Relaxed structures: P2/c InNbO4(010) on Cmcm MgTi2O5(110)

2 cells of InNbO4(010) on 1 of MgTi2O5(110), with [001] along [1-10]; the film is strained by +3.2% and +0.7% in the plane and −2.0% along its normal. The learned potential PET-MAD placed the film on the substrate, for up to three pairs of terminations. DFT then relaxed up to 6 Å on each side of the interface, with the rest of the substrate held and the rest of the film rigid, and the same atoms of each slab alone.

The interface (16 In, 12 Mg, 16 Nb, 124 O and 24 Ti atoms), relaxed in r2SCAN+rVV10:
192
Lattice="5.1989 0 0 0 9.9689 0 0 0 56" pbc="T T F"
O 4.044 5.537 6.829
O 4.047 9.415 6.829
O 4.894 2.494 7.047
Mg 4.967 7.478 7.228
Ti 0.211 0.69 7.505
Ti 0.207 4.295 7.505
O 1.189 6.104 7.482
O 1.191 8.848 7.485
O 1.949 1.106 8.025
O 1.949 3.879 8.026
Ti 2.766 5.635 8.21
Ti 2.769 9.317 8.211
Mg 3.236 2.493 8.562
O 3.503 7.477 8.606
O 4.423 0.698 9.014
O 4.423 4.286 9.016
O 2.526 5.578 10.239
O 2.528 9.375 10.24
O 3.365 2.493 10.605
Mg 3.559 7.476 10.633
Ti 4.138 0.663 10.941
Ti 4.139 4.322 10.942
O 4.936 6.112 11.18
O 4.938 8.839 11.181
O 0.565 1.126 11.574
O 0.565 3.857 11.577
Ti 1.365 5.651 11.81
Ti 1.365 9.302 11.81
Mg 1.938 2.492 12.031
O 2.133 7.477 12.106
O 3 0.623 12.439
O 3 4.362 12.439
O 1.176 5.607 13.737
O 1.176 9.346 13.737
O 2.043 2.492 14.07
Mg 2.237 7.477 14.145
Ti 2.811 0.666 14.366
Ti 2.811 4.318 14.366
O 3.592 6.117 14.666
O 3.592 8.836 14.666
O 4.443 1.132 14.993
O 4.443 3.852 14.993
Ti 0.025 5.651 15.293
Ti 0.025 9.302 15.293
Mg 0.599 2.492 15.514
O 0.794 7.477 15.589
O 1.66 0.623 15.922
O 1.66 4.362 15.922
O 5.036 5.607 17.22
O 5.036 9.346 17.22
O 0.704 2.492 17.553
Mg 0.898 7.477 17.628
Ti 1.472 0.666 17.849
Ti 1.472 4.318 17.849
O 2.253 6.117 18.149
O 2.253 8.836 18.149
O 3.104 1.132 18.476
O 3.104 3.852 18.476
Ti 3.885 5.651 18.776
Ti 3.885 9.302 18.776
Mg 4.459 2.492 18.997
O 4.653 7.477 19.072
O 0.321 0.623 19.405
O 0.321 4.362 19.405
O 3.697 5.607 20.703
O 3.697 9.346 20.703
O 4.563 2.492 21.036
Mg 4.758 7.477 21.111
Ti 0.136 0.67 21.326
Ti 0.139 4.295 21.334
O 0.912 8.836 21.617
O 0.908 6.103 21.67
O 1.774 1.136 21.911
O 1.769 3.835 21.944
Ti 2.533 9.309 22.23
Ti 2.547 5.637 22.259
Mg 3.125 2.475 22.512
O 3.301 7.452 22.555
O 4.202 0.666 22.871
O 4.187 4.353 22.916
O 2.338 9.453 24.1
O 2.399 5.537 24.203
O 3.25 2.441 24.622
Mg 3.542 7.371 24.554
Ti 4.034 0.576 24.799
Ti 4.014 4.254 24.84
O 4.873 8.782 24.798
O 0.508 3.837 25.214
O 4.725 6.036 25.518
O 0.414 1.04 25.561
Ti 1.236 9.177 25.639
O 1.933 7.454 25.721
Ti 1.313 5.648 25.802
Mg 1.735 2.478 25.962
O 2.97 0.163 26.349
O 2.745 4.34 26.433
O 0.421 8.903 27.585
O 1.791 1.856 27.888
O 1.587 6.293 27.854
O 0.014 4.055 27.968
In 3.328 0.392 28.339
In 3.423 5.162 28.263
Nb 0.874 7.694 28.903
Nb 0.824 2.877 29.094
O 4.391 6.708 29.298
O 2.524 8.764 29.366
O 4.441 1.699 29.461
O 2.458 3.896 29.626
O 5.098 8.787 30.51
O 1.878 1.645 30.635
O 1.865 6.68 30.588
O 5.059 3.796 30.736
Nb 3.48 7.721 31.008
Nb 3.44 2.732 31.14
In 0.876 0.211 31.812
In 0.909 5.253 31.84
O 4.286 6.439 32.142
O 4.29 1.419 32.211
O 2.701 9.005 32.156
O 2.66 4.008 32.285
O 1.701 1.438 33.535
O 0.096 4.04 33.537
O 1.701 6.423 33.535
O 0.096 9.024 33.537
In 3.495 0.242 33.903
In 3.495 5.226 33.903
Nb 0.896 2.736 34.656
Nb 0.896 7.72 34.656
O 4.478 1.683 35.109
O 2.513 3.79 35.113
O 4.478 6.668 35.109
O 2.513 8.774 35.113
O 1.88 1.68 36.279
O 5.112 3.79 36.278
O 1.88 6.665 36.279
O 5.112 8.774 36.278
Nb 3.496 2.736 36.735
Nb 3.496 7.721 36.735
In 0.896 0.243 37.488
In 0.896 5.227 37.488
O 4.299 1.438 37.854
O 2.697 4.038 37.856
O 4.299 6.422 37.854
O 2.697 9.022 37.856
O 1.701 1.438 39.203
O 0.096 4.04 39.205
O 1.701 6.423 39.203
O 0.096 9.024 39.205
In 3.495 0.242 39.572
In 3.495 5.226 39.572
Nb 0.896 2.736 40.324
Nb 0.896 7.72 40.324
O 4.478 1.683 40.777
O 2.513 3.79 40.781
O 4.478 6.668 40.777
O 2.513 8.774 40.781
O 1.88 1.68 41.947
O 5.112 3.79 41.946
O 1.88 6.665 41.947
O 5.112 8.774 41.946
Nb 3.496 2.736 42.403
Nb 3.496 7.721 42.403
In 0.896 0.243 43.156
In 0.896 5.227 43.156
O 4.299 1.438 43.523
O 2.697 4.038 43.525
O 4.299 6.422 43.523
O 2.697 9.022 43.525
O 1.7 1.444 44.846
O 0.095 4.031 44.847
O 1.7 6.428 44.846
O 0.095 9.016 44.847
In 3.495 0.244 45.246
In 3.495 5.228 45.246
Nb 0.898 2.736 45.952
Nb 0.898 7.721 45.952
O 4.506 1.674 46.44
O 2.487 3.8 46.442
O 4.506 6.658 46.44
O 2.487 8.785 46.442
O 1.933 1.664 47.593
O 5.062 3.808 47.592
O 1.933 6.649 47.593
O 5.062 8.793 47.592
Nb 3.497 2.736 48.149
Nb 3.497 7.721 48.149
In 0.897 0.245 48.612
In 0.897 5.229 48.612
O 4.496 1.541 49.186
O 2.502 3.933 49.186
O 4.496 6.525 49.186
O 2.502 8.918 49.186

The strained slab of P2/c InNbO4(010) alone (16 In, 16 Nb and 64 O atoms), relaxed in r2SCAN+rVV10:
96
Lattice="5.1989 0 0 0 9.9689 0 0 0 34.56" pbc="T T F"
O 1.888 1.541 6.623
O 5.104 3.929 6.623
O 1.888 6.525 6.623
O 5.104 8.914 6.624
In 3.495 0.242 7.19
In 3.495 5.227 7.19
Nb 0.896 2.735 7.665
Nb 0.896 7.72 7.665
O 4.532 1.655 8.226
O 2.459 3.813 8.227
O 4.532 6.64 8.226
O 2.459 8.797 8.227
O 1.907 1.668 9.364
O 5.086 3.798 9.364
O 1.907 6.652 9.364
O 5.086 8.782 9.364
Nb 3.496 2.732 9.849
Nb 3.496 7.716 9.849
In 0.897 0.24 10.563
In 0.898 5.225 10.563
O 4.299 1.441 10.961
O 2.695 4.024 10.961
O 4.299 6.426 10.961
O 2.695 9.008 10.961
O 1.702 1.433 12.286
O 0.097 4.035 12.287
O 1.702 6.418 12.286
O 0.097 9.019 12.287
In 3.496 0.237 12.654
In 3.496 5.222 12.654
Nb 0.897 2.731 13.407
Nb 0.897 7.715 13.407
O 4.479 1.679 13.859
O 2.514 3.785 13.864
O 4.479 6.663 13.859
O 2.514 8.769 13.864
O 1.881 1.675 15.03
O 5.114 3.785 15.029
O 1.881 6.66 15.03
O 5.114 8.769 15.029
Nb 3.497 2.732 15.485
Nb 3.497 7.716 15.485
In 0.897 0.238 16.238
In 0.897 5.223 16.238
O 4.3 1.433 16.605
O 2.698 4.033 16.607
O 4.3 6.417 16.605
O 2.698 9.018 16.607
O 1.702 1.433 17.954
O 0.097 4.035 17.956
O 1.702 6.418 17.954
O 0.097 9.019 17.956
In 3.496 0.237 18.323
In 3.496 5.222 18.323
Nb 0.897 2.731 19.075
Nb 0.897 7.715 19.075
O 4.479 1.679 19.528
O 2.514 3.785 19.532
O 4.479 6.663 19.528
O 2.514 8.769 19.532
O 1.881 1.675 20.698
O 5.114 3.785 20.697
O 1.881 6.66 20.698
O 5.114 8.769 20.697
Nb 3.497 2.732 21.154
Nb 3.497 7.716 21.154
In 0.897 0.238 21.907
In 0.897 5.223 21.907
O 4.3 1.433 22.274
O 2.698 4.033 22.276
O 4.3 6.417 22.274
O 2.698 9.018 22.276
O 1.701 1.439 23.597
O 0.096 4.027 23.598
O 1.701 6.424 23.597
O 0.096 9.011 23.598
In 3.496 0.239 23.997
In 3.496 5.223 23.997
Nb 0.899 2.732 24.703
Nb 0.899 7.716 24.703
O 4.507 1.669 25.19
O 2.489 3.795 25.193
O 4.507 6.654 25.19
O 2.489 8.78 25.193
O 1.934 1.659 26.344
O 5.063 3.804 26.343
O 1.934 6.644 26.344
O 5.063 8.788 26.343
Nb 3.498 2.731 26.9
Nb 3.498 7.716 26.9
In 0.898 0.24 27.363
In 0.898 5.225 27.363
O 4.497 1.536 27.937
O 2.503 3.929 27.937
O 4.497 6.521 27.937
O 2.503 8.913 27.937
